Relaxed structures: P4/nmm WO3(001) on Cm AlGa3N4(010) [wurtzite (11-20)]

2 cells of WO3(001) on 1 of AlGa3N4(010), with [100] along [001]; the film is strained by +3.3% and −3.1% in the plane and +0.5% along its normal. The learned potential PET-MAD placed the film on the substrate, for up to three pairs of terminations. DFT then relaxed up to 6 Å on each side of the interface, with the rest of the substrate held and the rest of the film rigid, and the same atoms of each slab alone.

The interface (12 Al, 36 Ga, 48 N, 72 O and 24 W atoms), relaxed in r2SCAN+rVV10:
192
Lattice="5.4754 0 0 0.0009 10.2742 0 0 0 56" pbc="T T F"
N 0.877 0.645 6.589
N 0.904 5.853 6.631
N 2.712 8.364 6.645
N 2.756 3.216 6.697
Ga 2.538 5.029 6.838
Ga 2.558 10.172 6.841
Ga 1.083 2.449 6.854
Al 1.093 7.612 6.872
Ga 5.45 0.002 8.158
N 3.646 0.691 8.198
Al 3.665 2.589 8.19
N 5.436 3.203 8.208
Ga 5.462 5.155 8.158
N 3.65 5.781 8.2
Ga 3.67 7.72 8.169
N 0.036 8.324 8.223
Ga 2.737 0.014 9.815
N 0.9 0.633 9.778
Ga 0.919 2.582 9.815
N 2.783 3.173 9.796
Ga 2.731 5.136 9.809
N 0.909 5.814 9.783
Al 0.922 7.716 9.815
N 2.714 8.336 9.791
N 3.658 0.689 11.372
Al 3.653 2.587 11.372
N 5.441 3.205 11.372
Ga 0.01 5.158 11.372
N 3.652 5.774 11.372
Ga 3.652 7.718 11.372
N 0.042 8.312 11.372
Ga 0.001 10.273 11.372
Ga 2.747 0.021 12.953
N 0.914 0.637 12.953
Ga 0.914 2.581 12.953
N 2.779 3.175 12.953
Ga 2.738 5.136 12.953
N 0.921 5.827 12.953
Al 0.916 7.724 12.953
N 2.704 8.342 12.953
N 3.658 0.689 14.533
Al 3.653 2.587 14.533
N 5.441 3.205 14.533
Ga 0.01 5.158 14.533
N 3.652 5.774 14.533
Ga 3.652 7.718 14.533
N 0.042 8.312 14.533
Ga 0.001 10.273 14.533
Ga 2.747 0.021 16.114
N 0.914 0.637 16.114
Ga 0.914 2.581 16.114
N 2.779 3.175 16.114
Ga 2.738 5.136 16.114
N 0.921 5.827 16.114
Al 0.916 7.724 16.114
N 2.704 8.342 16.114
N 3.658 0.689 17.695
Al 3.653 2.587 17.695
N 5.441 3.205 17.695
Ga 0.01 5.158 17.695
N 3.652 5.774 17.695
Ga 3.652 7.718 17.695
N 0.042 8.312 17.695
Ga 0.001 10.273 17.695
Ga 2.75 0.021 19.28
N 0.919 0.642 19.267
Ga 0.915 2.586 19.28
N 2.776 3.178 19.267
Ga 2.742 5.134 19.283
N 0.926 5.824 19.269
Al 0.921 7.726 19.273
N 2.708 8.345 19.264
Ga 0 0.001 20.836
N 5.446 3.207 20.848
Ga 0.006 5.155 20.835
Ga 3.654 7.726 20.847
N 0.042 8.317 20.834
N 3.657 0.685 20.854
Al 3.653 2.591 20.854
N 3.648 5.777 20.862
N 0.927 0.661 22.433
N 2.764 3.193 22.417
N 0.928 5.841 22.436
N 2.693 8.357 22.412
Ga 2.739 0.026 22.478
Ga 0.913 2.601 22.484
Ga 2.727 5.142 22.485
Al 0.916 7.742 22.453
Ga 5.319 5.046 23.797
Ga 5.306 10.175 23.799
Al 3.705 2.577 23.943
Ga 3.727 7.681 23.903
N 5.473 8.359 23.932
N 3.686 0.753 23.974
N 5.416 3.232 23.982
N 3.656 5.823 24.02
O 2.767 3.215 25.399
O 2.727 8.414 25.42
W 2.618 3.412 27.129
W 2.617 8.555 27.143
O 1.241 4.686 27.19
O 1.236 9.827 27.231
O 4.025 4.68 27.326
O 4.031 9.823 27.348
O 1.252 2.085 27.384
O 1.253 7.217 27.393
O 4.044 7.226 27.428
O 4.04 2.094 27.453
W 5.359 0.84 27.749
W 5.361 5.974 27.735
O 2.628 3.411 29.326
O 2.634 8.54 29.334
O 5.416 0.76 29.466
O 5.411 5.88 29.452
W 2.646 3.383 31.091
W 2.647 8.52 31.097
O 1.28 2.092 31.371
O 4.019 2.095 31.368
O 1.274 4.656 31.364
O 4.012 4.665 31.369
O 1.281 7.229 31.371
O 4.019 7.232 31.368
O 1.274 9.793 31.364
O 4.012 9.803 31.369
W 5.386 0.808 31.632
W 5.387 5.946 31.632
O 2.648 3.377 33.295
O 2.648 8.514 33.295
O 5.385 0.808 33.381
O 5.386 5.945 33.381
W 2.649 3.377 35.044
W 2.649 8.514 35.044
O 1.28 2.092 35.312
O 4.019 2.095 35.309
O 1.274 4.656 35.305
O 4.012 4.665 35.31
O 1.281 7.229 35.312
O 4.019 7.232 35.309
O 1.274 9.793 35.305
O 4.012 9.803 35.31
W 5.386 0.808 35.573
W 5.387 5.946 35.573
O 2.648 3.377 37.236
O 2.648 8.514 37.236
O 5.385 0.808 37.322
O 5.386 5.945 37.322
W 2.649 3.377 38.985
W 2.649 8.514 38.985
O 4.019 2.095 39.25
O 1.274 4.656 39.246
O 4.019 7.232 39.25
O 1.274 9.793 39.246
O 1.28 2.092 39.253
O 4.012 4.665 39.251
O 1.281 7.229 39.253
O 4.012 9.803 39.251
W 5.386 0.808 39.514
W 5.387 5.946 39.514
O 2.648 3.377 41.177
O 2.648 8.514 41.177
O 5.385 0.808 41.263
O 5.386 5.945 41.263
W 2.649 3.377 42.926
W 2.649 8.514 42.926
O 1.28 2.092 43.194
O 4.019 2.095 43.191
O 1.274 4.656 43.188
O 4.012 4.665 43.192
O 1.281 7.229 43.194
O 4.019 7.232 43.191
O 1.274 9.793 43.188
O 4.012 9.803 43.192
W 5.386 0.808 43.455
W 5.387 5.946 43.455
O 5.383 0.812 45.204
O 2.651 3.376 45.189
O 5.384 5.949 45.204
O 2.652 8.513 45.189
W 2.657 3.381 46.902
W 2.658 8.518 46.902
O 1.314 2.104 47.321
O 3.989 2.116 47.318
O 1.295 4.632 47.309
O 3.972 4.657 47.309
O 1.314 7.241 47.321
O 3.99 7.253 47.318
O 1.295 9.769 47.309
O 3.972 9.794 47.309
W 5.397 0.813 47.59
W 5.398 5.95 47.59
O 5.385 0.807 49.273
O 5.386 5.944 49.273

The strained slab of P4/nmm WO3(001) alone (72 O and 24 W atoms), relaxed in r2SCAN+rVV10:
96
Lattice="5.4754 0 0 0.0009 10.2742 0 0 0 38.4" pbc="T T F"
O 2.649 3.405 7.261
O 2.65 8.542 7.261
W 2.652 3.352 8.944
W 2.652 8.489 8.944
O 1.238 2.096 9.204
O 4.052 2.086 9.203
O 4.051 4.693 9.247
O 1.239 7.233 9.204
O 4.053 7.223 9.203
O 4.052 9.83 9.247
O 1.261 4.701 9.25
O 1.261 9.838 9.251
W 5.389 0.79 9.642
W 5.39 5.928 9.642
O 2.656 3.369 11.266
O 2.656 8.506 11.266
O 5.387 0.823 11.366
O 5.387 5.96 11.366
W 2.654 3.375 13.008
W 2.655 8.512 13.008
O 1.286 2.091 13.297
O 4.024 2.094 13.294
O 1.279 4.655 13.291
O 4.017 4.664 13.295
O 1.286 7.228 13.297
O 4.024 7.231 13.294
O 1.279 9.792 13.291
O 4.017 9.801 13.295
W 5.391 0.807 13.558
W 5.392 5.944 13.558
O 2.653 3.375 15.221
O 2.654 8.512 15.221
O 5.391 0.807 15.308
O 5.391 5.944 15.308
W 2.654 3.376 16.971
W 2.654 8.513 16.971
O 1.286 2.091 17.238
O 4.024 2.094 17.235
O 1.279 4.655 17.232
O 4.017 4.664 17.236
O 1.286 7.228 17.238
O 4.024 7.231 17.235
O 1.279 9.792 17.232
O 4.017 9.801 17.236
W 5.391 0.807 17.499
W 5.392 5.944 17.499
O 5.391 0.807 19.249
O 2.653 3.375 19.162
O 5.391 5.944 19.249
O 2.654 8.512 19.162
W 2.654 3.376 20.912
W 2.654 8.513 20.912
O 1.286 2.091 21.179
O 4.024 2.094 21.176
O 1.279 4.655 21.173
O 4.017 4.664 21.177
O 1.286 7.228 21.179
O 4.024 7.231 21.176
O 1.279 9.792 21.173
O 4.017 9.801 21.177
W 5.391 0.807 21.44
W 5.392 5.944 21.44
O 2.653 3.375 23.103
O 2.654 8.512 23.103
O 5.391 0.807 23.19
O 5.391 5.944 23.19
W 2.654 3.376 24.853
W 2.654 8.513 24.853
O 1.286 2.091 25.12
O 4.024 2.094 25.117
O 1.279 4.655 25.114
O 4.017 4.664 25.118
O 1.286 7.228 25.12
O 4.024 7.231 25.117
O 1.279 9.792 25.114
O 4.017 9.801 25.118
W 5.391 0.807 25.381
W 5.392 5.944 25.381
O 5.388 0.81 27.131
O 2.656 3.375 27.115
O 5.389 5.948 27.131
O 2.657 8.512 27.115
W 2.663 3.38 28.828
W 2.663 8.517 28.828
O 1.319 2.103 29.247
O 3.994 2.115 29.244
O 1.3 4.631 29.236
O 3.977 4.656 29.235
O 1.319 7.24 29.247
O 3.995 7.252 29.244
O 1.3 9.768 29.236
O 3.977 9.793 29.235
W 5.402 0.811 29.517
W 5.403 5.949 29.517
O 5.39 0.805 31.2
O 5.391 5.942 31.2
